Relaxed structures: RaB2SnO6

One point defect at a time was put into RaB2SnO6: Sn vacancy; Ra vacancy; B interstitial. The perfect cell has 40 atoms. Its lattice was held, and the atoms relaxed.

RaB2SnO6 (R-3), relaxed in r2SCAN:
{"group": "R-3", "cell": {"a": 5.085, "c": 17.932}, "sites": [["B", "6c", 0, 0, 0.2301], ["O", "18f", 0.0326, 0.5883, 0.901], ["Ra", "3a", 0, 0, 0], ["Sn", "3b", 0, 0, 0.5]]}

RaB2SnO6 (R-3), relaxed in PBEsol:
{"group": "R-3", "cell": {"a": 5.067, "c": 17.942}, "sites": [["B", "6c", 0, 0, 0.2299], ["O", "18f", 0.0333, 0.5971, 0.9011], ["Ra", "3a", 0, 0, 0], ["Sn", "3b", 0, 0, 0.5]]}

RaB2SnO6 (R-3), relaxed in r2SCAN+D3(BJ)-ATM:
{"group": "R-3", "cell": {"a": 5.08, "c": 17.825}, "sites": [["B", "6c", 0, 0, 0.2304], ["O", "18f", 0.0323, 0.4452, 0.9014], ["Ra", "3a", 0, 0, 0], ["Sn", "3b", 0, 0, 0.5]]}

A neutral Sn vacancy in RaB2SnO6 (R-3), 40-atom cell, spin-polarized, relaxed in r2SCAN:
{"group": "R-3", "cell": {"a": 10.169, "c": 17.932}, "sites": [["B", "6c", 0, 0, 0.2748], ["B", "18f", 0.0056, 0.498, 0.2599], ["O", "18f", 0.007, 0.2822, 0.5933], ["O", "18f", 0.0161, 0.7895, 0.5979], ["O", "18f", 0.0289, 0.882, 0.2717], ["O", "18f", 0.0779, 0.193, 0.0917], ["Ra", "3b", 0, 0, 0.5], ["Ra", "9d", 0, 0.5, 0.5], ["Sn", "9e", 0, 0.5, 0]]}

A neutral Sn vacancy in RaB2SnO6 (R-3), 40-atom cell, spin-polarized, relaxed in PBEsol:
{"group": "R-3", "cell": {"a": 10.134, "c": 17.942}, "sites": [["B", "6c", 0, 0, 0.275], ["B", "18f", 0.0055, 0.4985, 0.2592], ["O", "18f", 0.0084, 0.2887, 0.5944], ["O", "18f", 0.0156, 0.7957, 0.5972], ["O", "18f", 0.0247, 0.8782, 0.2718], ["O", "18f", 0.0724, 0.1953, 0.0949], ["Ra", "3b", 0, 0, 0.5], ["Ra", "9d", 0, 0.5, 0.5], ["Sn", "9e", 0, 0.5, 0]]}

A neutral Sn vacancy in RaB2SnO6 (R-3), 40-atom cell, spin-polarized, relaxed in r2SCAN+D3(BJ)-ATM:
{"group": "R-3", "cell": {"a": 10.16, "c": 17.825}, "sites": [["B", "6c", 0, 0, 0.2744], ["B", "18f", 0.0052, 0.4978, 0.2598], ["O", "18f", 0.007, 0.2818, 0.5929], ["O", "18f", 0.0161, 0.7888, 0.5976], ["O", "18f", 0.0291, 0.882, 0.2714], ["O", "18f", 0.0779, 0.1921, 0.0914], ["Ra", "3b", 0, 0, 0.5], ["Ra", "9d", 0, 0.5, 0.5], ["Sn", "9e", 0, 0.5, 0]]}

A neutral Ra vacancy in RaB2SnO6 (R-3), 40-atom cell, spin-polarized, relaxed in r2SCAN:
{"group": "R-3", "cell": {"a": 10.169, "c": 17.932}, "sites": [["B", "6c", 0, 0, 0.23], ["B", "18f", 0.0003, 0.5, 0.2299], ["O", "18f", 0.0176, 0.7914, 0.0994], ["O", "18f", 0.0197, 0.3015, 0.1031], ["O", "18f", 0.0418, 0.8907, 0.765], ["O", "18f", 0.0531, 0.1817, 0.5686], ["Ra", "9e", 0, 0.5, 0], ["Sn", "3b", 0, 0, 0.5], ["Sn", "9d", 0, 0.5, 0.5]]}

A neutral Ra vacancy in RaB2SnO6 (R-3), 40-atom cell, spin-polarized, relaxed in PBEsol:
{"group": "R-3", "cell": {"a": 10.134, "c": 17.942}, "sites": [["B", "6c", 0, 0, 0.23], ["B", "18f", 0, 0.5001, 0.7703], ["O", "18f", 0.018, 0.7966, 0.1], ["O", "18f", 0.0198, 0.3056, 0.1026], ["O", "18f", 0.0365, 0.886, 0.7649], ["O", "18f", 0.05, 0.1821, 0.5688], ["Ra", "9e", 0, 0.5, 0], ["Sn", "3b", 0, 0, 0.5], ["Sn", "9d", 0, 0.5, 0.5]]}

A neutral Ra vacancy in RaB2SnO6 (R-3), 40-atom cell, spin-polarized, relaxed in r2SCAN+D3(BJ)-ATM:
{"group": "R-3", "cell": {"a": 10.16, "c": 17.825}, "sites": [["B", "6c", 0, 0, 0.2305], ["B", "18f", 0.0003, 0.4999, 0.2303], ["O", "18f", 0.0173, 0.7915, 0.0988], ["O", "18f", 0.0199, 0.3015, 0.103], ["O", "18f", 0.043, 0.8916, 0.7644], ["O", "18f", 0.0531, 0.1815, 0.5688], ["Ra", "9e", 0, 0.5, 0], ["Sn", "3b", 0, 0, 0.5], ["Sn", "9d", 0, 0.5, 0.5]]}

A neutral B interstitial in RaB2SnO6 (R-3), 40-atom cell, spin-polarized, relaxed in r2SCAN:
{"group": "R3", "cell": {"a": 10.169, "c": 17.932}, "sites": [["B", "3a", 0, 0, 0.2679], ["B", "3a", 0, 0, 0.7198], ["B", "3a", 0, 0, 0.8535], ["B", "9b", 0.1586, 0.8218, 0.066], ["B", "9b", 0.1619, 0.8267, 0.6047], ["O", "9b", 0.0119, 0.7847, 0.5933], ["O", "9b", 0.0255, 0.2997, 0.5937], ["O", "9b", 0.0508, 0.8983, 0.2627], ["O", "9b", 0.0527, 0.6695, 0.0678], ["O", "9b", 0.0747, 0.1862, 0.0819], ["O", "9b", 0.1305, 0.4407, 0.0629], ["O", "9b", 0.1421, 0.0141, 0.7205], ["O", "9b", 0.1825, 0.1367, 0.949], ["Ra", "3a", 0, 0, 0.4975], ["Ra", "9b", 0.1681, 0.8241, 0.834], ["Sn", "3a", 0, 0, 0.0152], ["Sn", "9b", 0.1601, 0.3348, 0.3295]]}

A neutral B interstitial in RaB2SnO6 (R-3), 40-atom cell, spin-polarized, relaxed in PBEsol:
{"group": "R3", "cell": {"a": 10.134, "c": 17.942}, "sites": [["B", "3a", 0, 0, 0.2683], ["B", "3a", 0, 0, 0.7226], ["B", "3a", 0, 0, 0.8571], ["B", "9b", 0.16, 0.8225, 0.0657], ["B", "9b", 0.1635, 0.8271, 0.604], ["O", "9b", 0.0133, 0.7874, 0.5926], ["O", "9b", 0.0246, 0.3027, 0.594], ["O", "9b", 0.0435, 0.8917, 0.263], ["O", "9b", 0.0481, 0.6713, 0.0677], ["O", "9b", 0.0685, 0.1871, 0.0812], ["O", "9b", 0.1361, 0.4471, 0.0633], ["O", "9b", 0.1427, 0.0128, 0.7218], ["O", "9b", 0.1798, 0.1369, 0.9462], ["Ra", "3a", 0, 0, 0.4984], ["Ra", "9b", 0.1653, 0.8245, 0.8339], ["Sn", "3a", 0, 0, 0.0157], ["Sn", "9b", 0.1613, 0.3346, 0.3297]]}

A neutral B interstitial in RaB2SnO6 (R-3), 40-atom cell, spin-polarized, relaxed in r2SCAN+D3(BJ)-ATM:
{"group": "R3", "cell": {"a": 10.16, "c": 17.825}, "sites": [["B", "3a", 0, 0, 0.2675], ["B", "3a", 0, 0, 0.7201], ["B", "3a", 0, 0, 0.8536], ["B", "9b", 0.1581, 0.8215, 0.0665], ["B", "9b", 0.1617, 0.8266, 0.6043], ["O", "9b", 0.0116, 0.7842, 0.5928], ["O", "9b", 0.0255, 0.2993, 0.5931], ["O", "9b", 0.0514, 0.8987, 0.2623], ["O", "9b", 0.0528, 0.6689, 0.0682], ["O", "9b", 0.0754, 0.1859, 0.0828], ["O", "9b", 0.1299, 0.4399, 0.0631], ["O", "9b", 0.1419, 0.0133, 0.7204], ["O", "9b", 0.1827, 0.137, 0.9492], ["Ra", "3a", 0, 0, 0.4973], ["Ra", "9b", 0.1683, 0.8245, 0.834], ["Sn", "3a", 0, 0, 0.0157], ["Sn", "9b", 0.16, 0.3349, 0.3293]]}
